Relaxed structures from a DFT study of S substituting for Ru at the metastable form of the coincidence interface of RuAl(110) with O-terminated α-quartz SiO2(0001)

They can include metastable forms and reference structures, such as a clean host or a free molecule. Learned potentials proposed many of the starting structures, and made any amorphous part.

A periodic cell (Al66O72Ru65SSi30), relaxed in r2SCAN with the first 38 atoms held:
234
Lattice="0 8.4365 0 -14.9137 0 0 -0.3775 -0.368 24.6038" pbc="T T T"
Si -12.149 1.539 21.187
Si -7.109 1.477 21.15
Si -4.589 5.694 21.161
Si -9.642 5.775 21.164
Si -2.191 1.655 21.312
Si -14.53 5.957 21.252
O -5.841 2.028 22.003
O -3.254 6.054 22.018
O -13.243 0.809 22.143
O -10.845 1.827 22.109
O -10.687 4.999 22.146
O -5.65 5.104 22.238
O -13.221 6.101 22.187
O -8.434 6.204 22.179
O -8.008 0.705 22.294
O -0.905 1.721 22.322
O -3.345 1.263 22.426
O -0.666 5.483 22.448
Al -5.066 1.272 23.49
Al -14.29 1.354 23.508
Al -2.251 5.518 23.451
Ru -9.938 3.483 23.61
Ru -6.444 3.463 23.625
Al -11.145 5.762 23.739
Ru -9.379 7.643 23.668
Ru -12.75 7.711 23.694
Ru -3.587 7.673 23.72
Al -10.987 1.09 23.755
Al -8.199 1.656 23.828
Ru -0.695 3.489 23.822
Al -8.128 5.328 23.751
Al -14.022 5.457 23.793
Ru -6.732 7.784 23.785
Al -2.129 1.328 23.922
Ru -3.637 3.45 23.909
Al -5.231 5.747 23.873
Ru -0.716 7.587 23.914
Ru -12.616 3.34 23.998
Ru -6.248 1.72 1.113
Ru -12.251 1.818 1.06
Ru -3.245 5.911 1.114
Ru -9.249 5.961 1.14
Ru -0.347 6.01 1.145
Ru -9.265 1.731 1.19
Ru -0.248 1.706 1.208
Ru -3.342 1.763 1.192
Al -7.771 3.846 1.169
Ru -12.222 5.928 1.182
Ru -6.304 5.969 1.183
Al -10.747 8.055 1.16
Al -4.761 8.059 1.202
Al -1.748 3.82 1.299
Al -13.82 3.896 1.331
Al -10.641 3.877 1.318
Al -4.852 3.868 1.257
Al -13.659 8.065 1.266
Al -7.787 8.07 1.262
Al -1.861 8.108 1.28
Al -13.696 1.733 3.332
Al -10.776 1.747 3.311
Al -7.748 1.717 3.304
Al -4.828 1.748 3.319
Al -1.808 1.731 3.308
Ru -3.3 3.837 3.325
Ru -12.24 3.851 3.345
Ru -6.312 3.857 3.311
Al -10.728 5.946 3.3
Al -4.757 5.949 3.261
Al -13.747 5.961 3.303
Al -7.809 5.976 3.295
Al -1.814 5.96 3.297
Ru -12.221 8.058 3.311
Ru -9.288 8.079 3.308
Ru -6.269 8.059 3.313
Ru -3.311 8.072 3.31
Ru -0.305 8.068 3.325
Ru -9.231 3.827 3.35
Ru -0.32 3.84 3.377
Ru -3.319 1.742 5.417
Ru -0.31 1.734 5.422
Al -4.793 3.849 5.402
Ru -9.273 5.933 5.435
Ru -12.245 5.951 5.409
Ru -6.274 5.954 5.361
Ru -3.287 5.955 5.403
Ru -0.346 5.95 5.406
Al -13.74 8.057 5.433
Al -10.767 8.059 5.429
Al -7.798 8.067 5.396
Al -4.763 8.07 5.398
Al -1.82 8.072 5.416
Ru -12.248 1.731 5.465
Ru -9.278 1.749 5.456
Ru -6.289 1.752 5.463
Al -13.72 3.841 5.466
Al -10.782 3.838 5.455
Al -7.767 3.845 5.461
Al -1.828 3.837 5.463
Al -13.796 5.963 7.427
Al -7.703 5.96 7.438
Al -4.787 5.968 7.415
Ru -6.23 8.089 7.45
Al -1.835 1.755 7.457
Ru -0.314 3.841 7.55
Ru -3.355 3.853 7.541
Al -10.773 5.941 7.519
Ru -9.307 8.037 7.53
Ru -3.283 8.069 7.541
Ru -0.367 8.058 7.537
Al -13.77 1.727 7.569
Al -10.791 1.728 7.586
Al -7.795 1.73 7.564
Al -4.772 1.745 7.601
Ru -9.247 3.836 7.61
Ru -6.279 3.832 7.59
Ru -12.253 3.861 7.636
Al -1.827 5.951 7.581
Ru -12.28 8.043 7.569
Al -7.706 8.078 9.319
Al -1.852 3.988 9.48
Al -13.826 8.091 9.534
Al -10.892 7.972 9.608
Al -4.736 8.177 9.584
Al -13.851 3.683 9.686
Al -4.837 3.768 9.698
Al -10.642 3.89 9.674
Ru -7.766 3.948 9.676
Ru -12.499 5.87 9.669
Ru -9.093 5.979 9.666
Ru -6.114 5.998 9.664
Ru -3.47 5.96 9.703
Al -1.834 7.933 9.662
Ru -9.361 1.652 9.8
Ru -6.325 1.71 9.816
Ru -0.532 1.721 9.765
Ru -3.175 1.78 9.779
Ru -0.233 5.922 9.829
Ru -12.329 1.649 9.881
Ru -10.783 6.022 11.367
S -10.878 2.14 11.513
Ru -9.043 7.952 11.513
Ru -6.757 8.142 11.519
Ru -12.238 3.833 11.628
Al -7.816 2.427 11.738
Al -1.914 5.766 11.703
Al -14.086 1.231 11.795
Al -4.661 1.676 11.787
Al -1.346 2.769 11.819
Al -6.585 5.564 11.989
Al -13.496 6.484 12.126
O -2.186 4.129 12.707
O -4.879 0.218 12.787
O -7.238 4.188 12.813
O -14.42 8.118 12.807
O -14.796 2.517 13.046
O -4.483 2.888 13.023
O -13.552 4.858 12.973
O -11.955 6.86 13.008
O -1.764 6.769 13.112
O -9.836 -0.049 13.198
O -8.704 2.339 13.26
O -6.497 6.757 13.3
Si -3.401 3.737 13.802
Si -0.771 7.751 13.857
Si -13.982 3.643 13.973
Si -8.182 3.625 14.036
Si -11.051 7.76 14.015
Si -5.699 7.988 14.014
O -1.593 0.6 14.407
O -4.105 5.033 14.439
O -9.323 4.66 14.538
O -12.073 0.422 14.628
O -6.718 0.618 14.667
O -12.769 2.908 14.776
O -2.664 2.913 14.978
O -14.918 4.39 15.052
O -14.942 7.055 15.117
O -4.768 7.421 15.202
O -7.275 3.187 15.305
O -10.384 6.955 15.255
Si -2.03 1.587 15.624
Si -12.177 1.654 15.652
Si -4.376 5.954 15.742
Si -6.958 1.693 15.846
Si -9.576 5.673 15.783
Si -14.558 5.716 15.92
O -10.721 1.93 16.3
O -12.992 5.771 16.293
O -8.128 5.996 16.427
O -0.712 1.978 16.455
O -2.994 6.092 16.554
O -3.089 0.953 16.665
O -8.196 1.187 16.743
O -5.598 1.836 16.689
O -5.554 5.357 16.683
O -13.174 1.276 16.875
O -10.533 5.052 16.94
O -0.489 5.602 17.277
Si -9.636 1.454 17.417
Si -11.983 5.464 17.526
Si -6.975 5.515 17.459
Si -4.405 1.225 17.565
Si -14.606 1.472 17.59
Si -2.023 5.654 17.752
O -10.049 0.071 18.149
O -4.842 -0.177 18.222
O -15.148 0.091 18.239
O -7.375 4.13 18.203
O -2.435 4.191 18.27
O -12.537 4.198 18.355
O -9.528 2.63 18.516
O -11.936 6.747 18.51
O -6.865 6.658 18.597
O -4.129 2.276 18.764
O -14.535 2.566 18.776
O -2.086 6.739 18.946
Si -8.472 3.582 19.275
Si -5.907 7.727 19.314
Si -11.011 7.842 19.264
Si -3.388 3.548 19.391
Si -13.551 3.641 19.47
Si -1.093 7.901 19.456
O -6.779 0.502 19.911
O -11.905 0.588 19.902
O -4.414 4.66 19.929
O -9.234 4.837 19.924
O -2.032 0.575 20.148
O -14.436 4.83 20.111
O -7.811 2.765 20.489
O -10.216 7.128 20.475
O -5.114 7.081 20.544
O -15.001 7.335 20.582
O -12.733 2.95 20.666
O -2.489 3.087 20.66

A periodic cell (Al66O72Ru65SSi30), relaxed in r2SCAN with the first 38 atoms held:
234
Lattice="0 8.4365 0 -14.9137 0 0 -0.3775 -0.368 24.6038" pbc="T T T"
Si -12.149 1.539 21.187
Si -7.109 1.477 21.15
Si -4.589 5.694 21.161
Si -9.642 5.775 21.164
Si -2.191 1.655 21.312
Si -14.53 5.957 21.252
O -5.841 2.028 22.003
O -3.254 6.054 22.018
O -13.243 0.809 22.143
O -10.845 1.827 22.109
O -10.687 4.999 22.146
O -5.65 5.104 22.238
O -13.221 6.101 22.187
O -8.434 6.204 22.179
O -8.008 0.705 22.294
O -0.905 1.721 22.322
O -3.345 1.263 22.426
O -0.666 5.483 22.448
Al -5.066 1.272 23.49
Al -14.29 1.354 23.508
Al -2.251 5.518 23.451
Ru -9.938 3.483 23.61
Ru -6.444 3.463 23.625
Al -11.145 5.762 23.739
Ru -9.379 7.643 23.668
Ru -12.75 7.711 23.694
Ru -3.587 7.673 23.72
Al -10.987 1.09 23.755
Al -8.199 1.656 23.828
Ru -0.695 3.489 23.822
Al -8.128 5.328 23.751
Al -14.022 5.457 23.793
Ru -6.732 7.784 23.785
Al -2.129 1.328 23.922
Ru -3.637 3.45 23.909
Al -5.231 5.747 23.873
Ru -0.716 7.587 23.914
Ru -12.616 3.34 23.998
Ru -6.245 1.716 1.112
Ru -12.251 1.819 1.057
Ru -3.244 5.913 1.12
Ru -9.246 5.96 1.143
Ru -0.348 6.012 1.149
Ru -9.263 1.73 1.188
Ru -0.249 1.704 1.207
Ru -3.339 1.76 1.193
Al -7.765 3.845 1.169
Ru -12.221 5.93 1.182
Ru -6.301 5.969 1.186
Al -10.743 8.053 1.163
Al -4.758 8.056 1.211
Al -1.747 3.82 1.298
Al -13.823 3.896 1.327
Al -10.64 3.878 1.316
Al -4.846 3.867 1.257
Al -13.657 8.065 1.27
Al -7.783 8.069 1.267
Al -1.863 8.107 1.29
Al -13.698 1.73 3.32
Al -10.774 1.749 3.301
Al -7.739 1.719 3.298
Al -4.817 1.744 3.314
Al -1.805 1.729 3.308
Ru -9.226 3.828 3.341
Ru -3.292 3.837 3.326
Ru -12.243 3.852 3.336
Ru -6.301 3.856 3.307
Al -10.724 5.945 3.303
Al -4.755 5.946 3.273
Al -13.746 5.963 3.307
Al -7.802 5.973 3.301
Al -1.807 5.959 3.314
Ru -12.213 8.057 3.315
Ru -9.278 8.078 3.318
Ru -6.264 8.054 3.329
Ru -3.311 8.067 3.333
Ru -0.305 8.066 3.334
Ru -0.317 3.84 3.377
Ru -12.254 1.72 5.439
Ru -9.267 1.749 5.431
Ru -6.27 1.743 5.448
Ru -3.309 1.732 5.422
Ru -0.305 1.73 5.422
Al -10.786 3.838 5.426
Al -7.753 3.844 5.439
Al -4.777 3.848 5.39
Ru -9.266 5.946 5.437
Ru -0.328 5.948 5.431
Ru -12.246 5.953 5.412
Ru -6.276 5.954 5.383
Ru -3.284 5.955 5.419
Al -13.737 8.051 5.441
Al -10.748 8.062 5.448
Al -7.785 8.07 5.434
Al -1.815 8.064 5.443
Al -13.717 3.841 5.459
Al -1.818 3.837 5.464
Al -4.778 8.066 5.452
Al -4.782 5.969 7.436
Al -10.791 1.73 7.526
Al -7.753 1.72 7.513
Al -1.82 1.74 7.47
Ru -3.342 3.843 7.539
Ru -0.303 3.832 7.548
Ru -9.242 3.853 7.542
Al -13.756 5.945 7.493
Al -10.798 5.941 7.508
Al -7.73 5.978 7.477
Ru -6.259 8.07 7.546
Al -13.762 1.717 7.566
Al -4.76 1.721 7.595
Ru -12.257 3.822 7.599
Ru -6.251 3.833 7.558
Al -1.814 5.947 7.593
Ru -0.347 8.046 7.552
Ru -12.262 8.051 7.56
Ru -9.299 8.061 7.593
Ru -3.284 8.059 7.577
Al -1.822 3.967 9.486
Al -13.767 8.051 9.534
Al -7.788 8.11 9.517
Al -10.661 3.826 9.599
Ru -7.736 3.944 9.588
Ru -6.133 5.971 9.642
Ru -9.325 1.75 9.661
Al -13.788 3.754 9.695
Al -4.802 3.774 9.686
Ru -12.294 5.896 9.73
Ru -9.258 5.93 9.661
Ru -3.446 5.952 9.71
Al -1.811 7.942 9.676
Al -10.866 8.049 9.675
Al -4.763 8.16 9.668
Ru -0.466 1.718 9.766
Ru -6.3 1.753 9.753
Ru -3.146 1.763 9.775
Ru -0.21 5.924 9.82
Ru -12.294 1.685 9.851
Al -7.74 2.393 11.629
Ru -10.639 1.775 11.739
Ru -11.901 3.76 11.708
Al -1.873 5.732 11.691
Ru -10.795 5.808 11.714
S -8.585 6.822 11.656
Ru -6.701 8.123 11.663
Al -13.998 1.183 11.802
Al -4.657 1.706 11.763
Al -1.285 2.731 11.822
Al -6.605 5.488 12.006
Al -13.519 6.328 12.059
O -2.122 4.101 12.705
O -4.83 0.261 12.797
O -7.185 4.028 12.787
O -14.41 8.082 12.784
O -13.491 4.68 12.925
O -8.849 2.337 13.044
O -14.772 2.424 13.047
O -4.448 2.919 12.995
O -12.045 6.786 13.082
O -1.781 6.77 13.073
O -10.53 0.5 13.166
O -6.256 6.633 13.32
Si -3.348 3.726 13.793
Si -0.761 7.724 13.824
Si -8.25 3.539 13.941
Si -13.944 3.532 13.977
Si -11.242 7.827 14.046
Si -5.585 7.935 14.017
O -1.578 0.561 14.413
O -9.33 4.626 14.452
O -4.019 5.024 14.457
O -6.718 0.477 14.65
O -12.76 2.74 14.775
O -12.312 0.129 15.018
O -2.626 2.879 14.962
O -14.864 4.317 15.043
O -10.154 7.04 14.973
O -14.972 6.979 15.078
O -7.408 3.008 15.207
O -4.641 7.442 15.222
Si -1.998 1.558 15.622
Si -9.53 5.72 15.652
Si -4.311 5.949 15.748
Si -12.21 1.554 15.764
Si -6.968 1.575 15.81
Si -14.548 5.666 15.889
O -10.687 1.831 16.253
O -12.981 5.763 16.25
O -8.082 5.968 16.327
O -0.666 1.939 16.442
O -5.587 1.807 16.606
O -2.95 6.08 16.586
O -3.06 0.965 16.685
O -5.528 5.362 16.651
O -8.163 1.077 16.767
O -10.528 5.181 16.817
O -13.123 1.403 17.086
O -0.452 5.553 17.266
Si -9.608 1.412 17.404
Si -6.958 5.527 17.411
Si -4.407 1.234 17.537
Si -11.972 5.484 17.484
Si -14.619 1.514 17.658
Si -1.975 5.625 17.769
O -4.846 -0.158 18.212
O -10.039 0.059 18.173
O -7.367 4.153 18.177
O -15.143 0.119 18.288
O -12.502 4.206 18.324
O -2.413 4.169 18.279
O -9.497 2.642 18.446
O -6.871 6.684 18.536
O -11.941 6.752 18.488
O -4.171 2.306 18.726
O -14.606 2.641 18.813
O -2.036 6.709 18.962
Si -8.459 3.589 19.248
Si -5.913 7.73 19.295
Si -11.021 7.834 19.268
Si -3.398 3.545 19.382
Si -13.53 3.666 19.45
Si -1.091 7.901 19.484
O -6.783 0.492 19.915
O -11.911 0.576 19.91
O -4.411 4.663 19.926
O -9.231 4.831 19.919
O -14.395 4.871 20.087
O -2.058 0.562 20.156
O -7.806 2.756 20.458
O -10.23 7.117 20.476
O -5.125 7.066 20.52
O -12.718 2.948 20.635
O -15.005 7.352 20.622
O -2.507 3.076 20.652

A periodic cell (Al66O72Ru65SSi30), relaxed in r2SCAN with the first 38 atoms held:
234
Lattice="0 8.4365 0 -14.9137 0 0 -0.3775 -0.368 24.6038" pbc="T T T"
Si -12.149 1.539 21.187
Si -7.109 1.477 21.15
Si -4.589 5.694 21.161
Si -9.642 5.775 21.164
Si -2.191 1.655 21.312
Si -14.53 5.957 21.252
O -5.841 2.028 22.003
O -3.254 6.054 22.018
O -13.243 0.809 22.143
O -10.845 1.827 22.109
O -10.687 4.999 22.146
O -5.65 5.104 22.238
O -13.221 6.101 22.187
O -8.434 6.204 22.179
O -8.008 0.705 22.294
O -0.905 1.721 22.322
O -3.345 1.263 22.426
O -0.666 5.483 22.448
Al -5.066 1.272 23.49
Al -14.29 1.354 23.508
Al -2.251 5.518 23.451
Ru -9.938 3.483 23.61
Ru -6.444 3.463 23.625
Al -11.145 5.762 23.739
Ru -9.379 7.643 23.668
Ru -12.75 7.711 23.694
Ru -3.587 7.673 23.72
Al -10.987 1.09 23.755
Al -8.199 1.656 23.828
Ru -0.695 3.489 23.822
Al -8.128 5.328 23.751
Al -14.022 5.457 23.793
Ru -6.732 7.784 23.785
Al -2.129 1.328 23.922
Ru -3.637 3.45 23.909
Al -5.231 5.747 23.873
Ru -0.716 7.587 23.914
Ru -12.616 3.34 23.998
Ru -6.241 1.714 1.109
Ru -12.249 1.815 1.059
Ru -3.24 5.91 1.119
Ru -9.246 5.958 1.143
Ru -9.263 1.727 1.189
Ru -0.247 1.703 1.207
Ru -3.336 1.758 1.193
Al -7.765 3.844 1.168
Ru -12.22 5.926 1.184
Ru -6.298 5.965 1.185
Ru -0.344 6.006 1.153
Al -10.743 8.051 1.161
Al -4.753 8.054 1.207
Al -1.744 3.817 1.301
Al -13.815 3.893 1.335
Al -10.638 3.874 1.32
Al -4.846 3.865 1.261
Al -13.66 8.061 1.268
Al -7.782 8.066 1.265
Al -1.856 8.105 1.288
Al -13.696 1.727 3.322
Al -10.773 1.736 3.297
Al -7.735 1.71 3.293
Al -4.813 1.744 3.31
Al -1.799 1.725 3.307
Ru -3.289 3.833 3.33
Ru -6.306 3.854 3.317
Al -10.726 5.94 3.298
Al -4.747 5.942 3.267
Al -13.739 5.951 3.316
Al -7.793 5.97 3.296
Al -1.804 5.953 3.319
Ru -12.219 8.048 3.311
Ru -9.277 8.067 3.309
Ru -6.255 8.052 3.316
Ru -3.302 8.064 3.325
Ru -0.299 8.059 3.338
Ru -12.229 3.844 3.354
Ru -9.222 3.822 3.357
Ru -0.312 3.834 3.379
Ru -12.25 1.712 5.441
Ru -9.271 1.734 5.416
Ru -6.26 1.743 5.434
Ru -3.302 1.734 5.421
Ru -0.301 1.719 5.425
Al -4.779 3.844 5.408
Ru -12.226 5.926 5.426
Ru -9.265 5.919 5.423
Ru -6.254 5.949 5.373
Ru -0.324 5.944 5.434
Ru -3.283 5.951 5.427
Al -13.722 8.037 5.447
Al -10.758 8.044 5.426
Al -7.78 8.058 5.399
Al -4.758 8.063 5.427
Al -1.814 8.059 5.444
Al -13.717 3.831 5.466
Al -10.75 3.818 5.487
Al -7.756 3.829 5.47
Al -1.806 3.834 5.463
Al -7.783 1.653 7.448
Al -7.72 6.013 7.395
Al -10.798 1.71 7.508
Al -1.814 1.736 7.48
Ru -3.317 3.847 7.532
Al -13.758 5.932 7.487
Al -10.743 5.881 7.538
Al -4.78 5.956 7.473
Ru -9.303 8.003 7.522
Ru -6.237 8.079 7.49
Al -13.759 1.701 7.563
Al -4.763 1.749 7.588
Ru -12.255 3.809 7.615
Ru -6.279 3.837 7.603
Ru -0.298 3.826 7.558
Al -1.815 5.953 7.601
Ru -12.24 8.011 7.575
Ru -0.341 8.041 7.55
Ru -3.292 8.072 7.577
Ru -9.169 3.795 7.71
S -7.586 4.043 9.434
Al -7.743 8.066 9.415
Al -1.824 3.971 9.495
Al -13.78 8.043 9.543
Ru -9.392 1.569 9.603
Al -4.829 8.205 9.631
Ru -6.451 1.924 9.744
Al -13.786 3.731 9.713
Al -10.73 3.745 9.651
Al -4.682 3.821 9.671
Ru -12.309 5.869 9.718
Ru -9.154 5.861 9.687
Ru -6.219 5.924 9.678
Ru -3.423 6.001 9.725
Al -10.829 7.963 9.697
Al -1.796 7.957 9.672
Ru -12.311 1.645 9.834
Ru -0.473 1.722 9.786
Ru -3.181 1.765 9.776
Ru -0.207 5.918 9.829
Ru -10.722 5.796 11.538
Ru -9.112 7.9 11.583
Ru -6.629 8.1 11.57
Al -7.975 1.833 11.65
Al -4.765 1.78 11.731
Ru -11.998 3.713 11.739
Al -1.849 5.745 11.704
Al -13.941 1.227 11.84
Ru -10.75 1.713 11.756
Al -1.282 2.73 11.844
Al -6.33 5.499 12.058
Al -13.518 6.343 12.072
O -2.138 4.11 12.703
O -4.915 0.373 12.838
O -7.249 4.312 12.84
O -14.395 8.101 12.793
O -4.523 3.03 12.934
O -13.51 4.718 12.949
O -10.274 0.248 13.07
O -8.855 2.413 13.059
O -14.788 2.451 13.083
O -12.015 6.744 13.052
O -1.752 6.766 13.098
O -6.341 6.757 13.294
Si -3.391 3.76 13.766
Si -0.749 7.752 13.832
Si -8.233 3.644 13.896
Si -13.975 3.579 13.999
Si -11.204 7.75 14.016
Si -5.659 8.026 14.046
O -1.593 0.583 14.399
O -4.046 5.073 14.429
O -9.397 4.618 14.482
O -6.797 0.528 14.7
O -12.234 0.269 14.809
O -12.793 2.831 14.837
O -2.707 2.872 14.928
O -14.91 4.376 15.045
O -14.957 7.045 15.109
O -10.218 7.019 15.07
O -7.389 3.088 15.17
O -4.705 7.468 15.216
Si -2.04 1.575 15.603
Si -12.225 1.59 15.733
Si -9.563 5.684 15.694
Si -4.347 5.98 15.737
Si -7.001 1.671 15.824
Si -14.566 5.71 15.906
O -10.729 1.859 16.289
O -12.998 5.788 16.272
O -8.11 5.961 16.346
O -0.718 1.974 16.436
O -5.606 1.861 16.611
O -5.549 5.368 16.642
O -2.982 6.106 16.574
O -3.098 0.97 16.663
O -8.189 1.186 16.794
O -10.547 5.144 16.867
O -13.183 1.295 16.999
O -0.483 5.589 17.274
Si -9.645 1.444 17.433
Si -6.976 5.515 17.415
Si -4.436 1.247 17.529
Si -11.993 5.48 17.506
Si -14.653 1.492 17.622
Si -2.013 5.64 17.761
O -4.886 -0.151 18.186
O -10.046 0.062 18.169
O -7.387 4.132 18.166
O -0.286 0.109 18.257
O -12.533 4.198 18.327
O -2.443 4.175 18.255
O -9.553 2.652 18.501
O -11.949 6.747 18.509
O -6.881 6.661 18.552
O -4.174 2.293 18.735
O -14.59 2.606 18.788
O -2.08 6.705 18.971
Si -8.472 3.586 19.256
Si -5.924 7.723 19.291
Si -11.022 7.835 19.272
Si -3.403 3.541 19.378
Si -13.551 3.65 19.454
Si -1.114 7.891 19.477
O -6.792 0.484 19.92
O -11.912 0.58 19.907
O -4.415 4.653 19.933
O -9.222 4.843 19.921
O -14.417 4.848 20.1
O -2.065 0.552 20.167
O -7.804 2.757 20.458
O -10.228 7.122 20.48
O -5.114 7.065 20.506
O -12.73 2.944 20.639
O -2.493 3.073 20.636
O -15.003 7.341 20.593

A periodic cell (Al66O72Ru65SSi30), relaxed in r2SCAN with the first 38 atoms held:
234
Lattice="0 8.4365 0 -14.9137 0 0 -0.3775 -0.368 24.6038" pbc="T T T"
Si -12.149 1.539 21.187
Si -7.109 1.477 21.15
Si -4.589 5.694 21.161
Si -9.642 5.775 21.164
Si -2.191 1.655 21.312
Si -14.53 5.957 21.252
O -5.841 2.028 22.003
O -3.254 6.054 22.018
O -13.243 0.809 22.143
O -10.845 1.827 22.109
O -10.687 4.999 22.146
O -5.65 5.104 22.238
O -13.221 6.101 22.187
O -8.434 6.204 22.179
O -8.008 0.705 22.294
O -0.905 1.721 22.322
O -3.345 1.263 22.426
O -0.666 5.483 22.448
Al -5.066 1.272 23.49
Al -14.29 1.354 23.508
Al -2.251 5.518 23.451
Ru -9.938 3.483 23.61
Ru -6.444 3.463 23.625
Al -11.145 5.762 23.739
Ru -9.379 7.643 23.668
Ru -12.75 7.711 23.694
Ru -3.587 7.673 23.72
Al -10.987 1.09 23.755
Al -8.199 1.656 23.828
Ru -0.695 3.489 23.822
Al -8.128 5.328 23.751
Al -14.022 5.457 23.793
Ru -6.732 7.784 23.785
Al -2.129 1.328 23.922
Ru -3.637 3.45 23.909
Al -5.231 5.747 23.873
Ru -0.716 7.587 23.914
Ru -12.616 3.34 23.998
Ru -6.238 1.716 1.113
Ru -12.243 1.814 1.06
Ru -3.235 5.909 1.112
Ru -9.242 5.959 1.139
Ru -0.337 6.007 1.148
Ru -9.255 1.728 1.188
Ru -0.239 1.703 1.203
Ru -3.335 1.759 1.19
Al -7.757 3.844 1.169
Ru -12.213 5.927 1.183
Ru -6.295 5.968 1.185
Al -10.736 8.052 1.157
Al -4.751 8.055 1.208
Al -1.738 3.817 1.293
Al -13.808 3.893 1.33
Al -10.632 3.874 1.314
Al -4.843 3.865 1.258
Al -13.652 8.061 1.267
Al -7.774 8.066 1.265
Al -1.851 8.105 1.282
Al -13.681 1.727 3.318
Al -10.755 1.741 3.3
Al -7.725 1.713 3.3
Al -4.805 1.74 3.32
Al -1.786 1.724 3.295
Ru -12.216 3.848 3.345
Ru -9.213 3.823 3.344
Ru -3.276 3.829 3.317
Ru -6.291 3.85 3.311
Al -10.704 5.941 3.302
Al -4.739 5.944 3.262
Al -13.73 5.955 3.308
Al -7.792 5.968 3.295
Al -1.789 5.953 3.301
Ru -12.2 8.05 3.308
Ru -9.268 8.073 3.309
Ru -6.25 8.05 3.325
Ru -3.287 8.064 3.317
Ru -0.287 8.06 3.33
Ru -0.304 3.834 3.368
Ru -12.222 1.714 5.431
Ru -9.247 1.73 5.44
Ru -3.272 1.73 5.412
Ru -0.29 1.719 5.413
Al -13.711 3.834 5.437
Al -4.746 3.836 5.384
Ru -12.211 5.936 5.413
Ru -9.241 5.93 5.445
Ru -6.256 5.932 5.359
Ru -3.256 5.946 5.396
Ru -0.311 5.943 5.421
Al -13.712 8.04 5.438
Al -10.731 8.047 5.436
Al -7.781 8.057 5.402
Al -4.729 8.062 5.404
Al -1.797 8.056 5.439
Ru -6.257 1.74 5.464
Al -10.725 3.825 5.458
Al -7.757 3.831 5.452
Al -1.8 3.832 5.46
Al -4.74 5.962 7.394
Al -13.738 1.696 7.521
Al -10.757 1.714 7.534
Al -7.749 1.705 7.535
Al -4.719 1.722 7.548
Al -1.785 1.729 7.472
Ru -12.251 3.823 7.547
Ru -6.225 3.849 7.535
Ru -0.283 3.826 7.539
Al -13.743 5.939 7.475
Al -10.724 5.914 7.539
Al -7.7 5.944 7.482
Ru -0.329 8.034 7.547
Ru -6.216 8.06 7.456
Ru -9.177 3.828 7.636
Ru -3.323 3.827 7.552
Al -1.803 5.942 7.58
Ru -12.223 8.015 7.557
Ru -9.262 8.031 7.562
Ru -3.276 8.066 7.58
Al -7.68 7.98 9.39
Al -10.786 3.807 9.521
Al -1.794 3.971 9.487
Al -13.749 8.048 9.533
Al -4.806 -0.134 9.618
Ru -6.028 5.969 9.623
Ru -12.262 1.668 9.726
Ru -9.264 1.718 9.746
Ru -0.344 1.71 9.743
Ru -7.448 3.723 9.695
Al -4.759 3.652 9.701
Al -13.76 3.751 9.662
Ru -12.315 5.898 9.715
Ru -9.106 5.853 9.742
Ru -3.469 5.956 9.675
Al -1.796 7.93 9.671
Al -10.803 8.006 9.672
Ru -3.049 1.748 9.821
Ru -0.2 5.923 9.804
S -7.313 1.884 10.956
Ru -6.604 -0.104 11.501
Ru -10.693 5.816 11.571
Ru -9.154 8.002 11.555
Ru -12.077 3.71 11.664
Al -9.251 3.693 11.658
Al -1.904 5.718 11.678
Ru -10.954 1.624 11.841
Al -1.317 2.674 11.802
Al -7.273 5.776 11.81
Al -13.825 1.255 11.858
Al -4.307 1.523 11.873
Al -13.519 6.354 12.072
O -2.16 4.09 12.676
O -14.375 8.093 12.766
O -4.793 0.144 12.865
O -7.994 4.538 12.869
O -13.537 4.699 12.91
O -4.447 2.81 13.029
O -10.286 0.179 13.099
O -14.819 2.432 13.061
O -9.402 2.615 13.129
O -12.025 6.708 13.076
O -6.544 6.742 13.128
O -1.725 6.748 13.062
Si -3.369 3.7 13.777
Si -0.731 7.737 13.804
Si -13.99 3.554 13.969
Si -5.746 7.87 13.972
Si -8.568 3.596 14.091
Si -11.214 7.693 14.059
O -1.587 0.558 14.384
O -4.083 4.975 14.44
O -6.827 0.457 14.609
O -12.817 2.785 14.805
O -12.238 0.216 14.855
O -2.606 2.897 14.954
O -7.402 2.982 15.002
O -14.881 4.366 15.042
O -9.596 4.433 14.991
O -14.928 7.029 15.076
O -10.212 6.972 15.102
O -4.89 7.304 15.208
Si -2.024 1.549 15.596
Si -12.239 1.572 15.729
Si -7.021 1.589 15.734
Si -4.398 5.871 15.743
Si -14.557 5.704 15.897
Si -9.598 5.736 15.928
O -10.742 1.858 16.275
O -12.994 5.792 16.315
O -8.084 6.019 16.416
O -5.644 1.814 16.541
O -0.714 1.924 16.453
O -3.131 0.944 16.609
O -3.028 6.092 16.56
O -8.223 1.158 16.722
O -5.553 5.239 16.697
O -13.174 1.305 17.018
O -10.538 5.385 17.19
O -0.509 5.598 17.244
Si -9.665 1.402 17.407
Si -4.464 1.241 17.48
Si -6.965 5.484 17.466
Si -14.647 1.468 17.64
Si -12.076 5.552 17.63
Si -2.037 5.644 17.739
O -10.102 0.006 18.111
O -4.904 -0.144 18.173
O -7.439 4.097 18.161
O -15.184 0.08 18.266
O -2.448 4.179 18.25
O -12.574 4.212 18.371
O -9.559 2.582 18.508
O -6.835 6.607 18.617
O -12.146 6.815 18.638
O -4.202 2.315 18.666
O -14.606 2.578 18.813
O -2.096 6.711 18.951
Si -8.508 3.553 19.264
Si -5.904 7.723 19.307
Si -11.059 7.838 19.275
Si -3.424 3.538 19.354
Si -13.586 3.634 19.486
Si -1.123 7.88 19.477
O -6.791 0.478 19.923
O -11.879 0.634 19.894
O -4.428 4.653 19.928
O -9.245 4.81 19.936
O -14.461 4.833 20.113
O -2.065 0.55 20.166
O -7.815 2.748 20.465
O -10.229 7.111 20.45
O -5.076 7.088 20.521
O -2.524 3.056 20.616
O -15.017 7.335 20.599
O -12.755 2.948 20.674
